Relaxed structures from a DFT study of Al(CH3CH(CH2)CH3)2Cl adsorbed on Al/Sc-terminated Al3Sc(111)

They can include metastable forms and reference structures, such as a clean host or a free molecule. Learned potentials proposed many of the starting structures, and made any amorphous part.

A slab (Al85C8ClH18Sc28), relaxed in rev-vdW-DF2 with the first 56 atoms held:
140
Lattice="15.3199 0 0 -7.66 13.2674 0 0 0 27.5" pbc="T T F"
Sc 0 0 6
Al 7.66 0 6
Al 2.736 0.948 6
Al 10.396 0.948 6
Sc 5.471 1.895 6
Al 13.131 1.895 6
Al 0.547 2.843 6
Al 8.207 2.843 6
Al 3.283 3.791 6
Sc 10.943 3.791 6
Al -1.641 4.738 6
Al 6.019 4.738 6
Sc 1.094 5.686 6
Al 8.754 5.686 6
Al -3.83 6.634 6
Al 3.83 6.634 6
Al -1.094 7.581 6
Sc 6.566 7.581 6
Al 1.641 8.529 6
Al 9.301 8.529 6
Sc -3.283 9.477 6
Al 4.377 9.477 6
Al -0.547 10.424 6
Al 7.113 10.424 6
Al -5.471 11.372 6
Sc 2.189 11.372 6
Al -2.736 12.32 6
Al 4.924 12.32 6
Al 6.019 0.316 8.364
Al 13.678 0.316 8.364
Al 1.094 1.264 8.364
Sc 8.754 1.264 8.364
Al 3.83 2.211 8.364
Al 11.49 2.211 8.364
Sc -1.094 3.159 8.364
Al 6.566 3.159 8.364
Al 1.641 4.107 8.364
Al 9.301 4.107 8.364
Sc 4.377 5.054 8.364
Al 12.037 5.054 8.364
Al -0.547 6.002 8.364
Al 7.113 6.002 8.364
Al 2.189 6.95 8.364
Sc 9.848 6.95 8.364
Al -2.736 7.897 8.364
Al 4.924 7.897 8.364
Sc 0 8.845 8.364
Al 7.66 8.845 8.364
Al -4.924 9.793 8.364
Al 2.736 9.793 8.364
Al -2.189 10.74 8.364
Sc 5.471 10.74 8.364
Al 0.547 11.688 8.364
Al 8.207 11.688 8.364
Sc -4.377 12.636 8.364
Al 3.283 12.636 8.364
Sc 12.038 0.637 10.722
Sc 2.192 2.523 10.689
Sc 7.661 4.429 10.72
Sc -2.189 6.323 10.721
Sc 3.287 8.224 10.718
Sc 8.756 10.112 10.723
Sc -1.089 12.004 10.717
Al 4.375 0.621 10.784
Al -0.558 1.603 10.761
Al 7.136 1.576 10.8
Al 9.827 2.507 10.78
Al 4.925 3.49 10.777
Al 12.623 3.472 10.783
Al -0.002 4.417 10.816
Al 2.753 5.368 10.82
Al 10.385 5.402 10.776
Al 5.449 6.298 10.78
Al 0.55 7.27 10.811
Al 8.243 7.267 10.78
Al -4.398 8.196 10.779
Al -1.604 9.159 10.778
Al 6.014 9.197 10.777
Al 1.074 10.088 10.781
Al -3.837 11.094 10.78
Al 3.867 11.059 10.782
Al 6.548 11.985 10.784
Al -5.989 12.944 10.769
Al 1.631 12.987 10.78
Sc 0.005 0.015 13.08
Al 2.733 0.929 13.143
Sc 10.939 3.797 13.068
Sc 6.574 7.597 13.07
Sc -3.288 9.489 13.065
Sc 2.192 11.389 13.07
Sc 5.462 1.91 13.168
Al 13.146 1.925 13.244
Al 0.548 2.845 13.187
Al 8.228 2.832 13.231
Al 3.283 3.8 13.19
Al -1.673 4.699 13.197
Al 5.995 4.771 13.211
Al 3.877 6.636 13.2
Al -1.103 7.654 13.201
Al 1.619 8.588 13.207
Al -2.756 12.321 13.237
Al 7.672 0.024 13.259
Al 10.379 0.961 13.263
Sc 1.093 5.693 13.301
Al 8.766 5.712 13.264
Al 11.472 6.65 13.263
Al 9.309 8.518 13.26
Al 4.392 9.509 13.265
Al -0.543 10.426 13.267
Al 7.104 10.446 13.269
Al -5.457 11.402 13.259
Al 4.934 12.312 13.259
H 0.358 0.768 15.308
H 4.491 1.537 15.425
H 5.921 2.665 15.537
Al 1.928 3.643 15.696
Cl 0.998 5.769 15.834
C 5.236 1.999 16.107
H 4.292 4.651 16.078
H -0.45 2.952 16.293
H 2.585 0.588 16.356
C 0.435 0.977 16.411
H 5.847 1.185 16.526
C 0.521 2.499 16.567
H 13.588 0.878 16.664
C 3.664 3.951 16.662
H -6.055 12.439 16.793
C 1.689 0.263 16.909
H 6.755 12.583 16.901
C 14.496 0.402 17.066
C 4.537 2.811 17.205
H 3.3 4.544 17.526
H 0.658 2.724 17.646
H 6.27 4.054 17.653
H 3.895 2.11 17.77
H 1.852 0.482 17.978
H 14.518 0.582 18.153
C 5.599 3.35 18.174
H 6.216 2.539 18.593
H 5.131 3.89 19.01

A slab (Al85C8ClH18Sc28), relaxed in rev-vdW-DF2 with the first 56 atoms held:
140
Lattice="15.3199 0 0 -7.66 13.2674 0 0 0 27.5" pbc="T T F"
Sc 0 0 6
Al 7.66 0 6
Al 2.736 0.948 6
Al 10.396 0.948 6
Sc 5.471 1.895 6
Al 13.131 1.895 6
Al 0.547 2.843 6
Al 8.207 2.843 6
Al 3.283 3.791 6
Sc 10.943 3.791 6
Al -1.641 4.738 6
Al 6.019 4.738 6
Sc 1.094 5.686 6
Al 8.754 5.686 6
Al -3.83 6.634 6
Al 3.83 6.634 6
Al -1.094 7.581 6
Sc 6.566 7.581 6
Al 1.641 8.529 6
Al 9.301 8.529 6
Sc -3.283 9.477 6
Al 4.377 9.477 6
Al -0.547 10.424 6
Al 7.113 10.424 6
Al -5.471 11.372 6
Sc 2.189 11.372 6
Al -2.736 12.32 6
Al 4.924 12.32 6
Al 6.019 0.316 8.364
Al 13.678 0.316 8.364
Al 1.094 1.264 8.364
Sc 8.754 1.264 8.364
Al 3.83 2.211 8.364
Al 11.49 2.211 8.364
Sc -1.094 3.159 8.364
Al 6.566 3.159 8.364
Al 1.641 4.107 8.364
Al 9.301 4.107 8.364
Sc 4.377 5.054 8.364
Al 12.037 5.054 8.364
Al -0.547 6.002 8.364
Al 7.113 6.002 8.364
Al 2.189 6.95 8.364
Sc 9.848 6.95 8.364
Al -2.736 7.897 8.364
Al 4.924 7.897 8.364
Sc 0 8.845 8.364
Al 7.66 8.845 8.364
Al -4.924 9.793 8.364
Al 2.736 9.793 8.364
Al -2.189 10.74 8.364
Sc 5.471 10.74 8.364
Al 0.547 11.688 8.364
Al 8.207 11.688 8.364
Sc -4.377 12.636 8.364
Al 3.283 12.636 8.364
Sc 12.043 0.628 10.717
Sc 2.187 2.529 10.719
Sc 7.656 4.427 10.697
Sc -2.181 6.322 10.72
Sc 3.286 8.216 10.724
Sc 8.758 10.111 10.72
Sc -1.089 12.004 10.717
Al 4.364 0.62 10.795
Al -0.555 1.61 10.777
Al 7.132 1.577 10.781
Al 9.839 2.52 10.831
Al 4.916 3.486 10.783
Al 12.591 3.474 10.815
Al -0.019 4.398 10.779
Al 2.779 5.363 10.785
Al 10.397 5.378 10.809
Al 5.453 6.303 10.768
Al 0.545 7.295 10.777
Al 8.239 7.267 10.762
Al -4.398 8.19 10.779
Al -1.602 9.159 10.778
Al 6.012 9.188 10.778
Al 1.079 10.085 10.779
Al 3.869 11.047 10.78
Al -3.836 11.087 10.777
Al 6.551 11.979 10.78
Al -5.977 12.948 10.784
Al 1.639 12.981 10.774
Sc 1.108 5.691 13.068
Sc 6.575 7.577 13.076
Sc -3.274 9.483 13.068
Sc 2.198 11.364 13.067
Sc -7.648 13.262 13.068
Al 7.7 0.014 13.197
Al 10.374 0.911 13.204
Sc 5.479 1.901 13.158
Al 13.194 1.896 13.205
Al 8.213 2.863 13.215
Al -1.576 4.718 13.197
Al 5.998 4.753 13.152
Al 8.761 5.705 13.178
Al -3.846 6.688 13.191
Al 9.316 8.51 13.235
Al -2.753 12.31 13.224
Al 2.741 0.933 13.251
Al 0.545 2.847 13.264
Al 3.295 3.814 13.259
Sc 10.951 3.794 13.308
Al 3.844 6.615 13.262
Al -1.07 7.6 13.264
Al 1.631 8.535 13.262
Al 4.4 9.486 13.273
Al -0.534 10.409 13.265
Al 7.102 10.427 13.257
Al -5.453 11.391 13.264
Al 4.94 12.299 13.264
H 5.912 2.741 15.321
H 7.009 6.911 15.292
H 5.27 1.052 15.629
H 7.735 0.996 15.688
Al 8.766 4.114 15.731
Cl 11.078 3.855 15.839
C 5.833 1.906 16.057
H 9.37 6.61 16.091
H 5.891 5.013 16.397
C 7.224 6.75 16.386
C 7.221 1.485 16.541
C 8.544 5.977 16.467
H 8.143 8.719 16.594
H 5.216 2.311 16.877
C 6.042 5.958 16.944
H 5.106 6.534 16.879
H 6.387 8.703 16.915
C 8.059 2.692 16.969
C 7.322 8.132 17.035
H -1.153 12.829 17.305
H 8.98 2.328 17.464
H 8.77 5.807 17.543
C 7.09 0.432 17.646
H 7.506 3.26 17.744
H 8.081 0.075 17.964
H 6.218 5.71 18.004
H 7.523 8.029 18.114
H 6.585 0.856 18.53
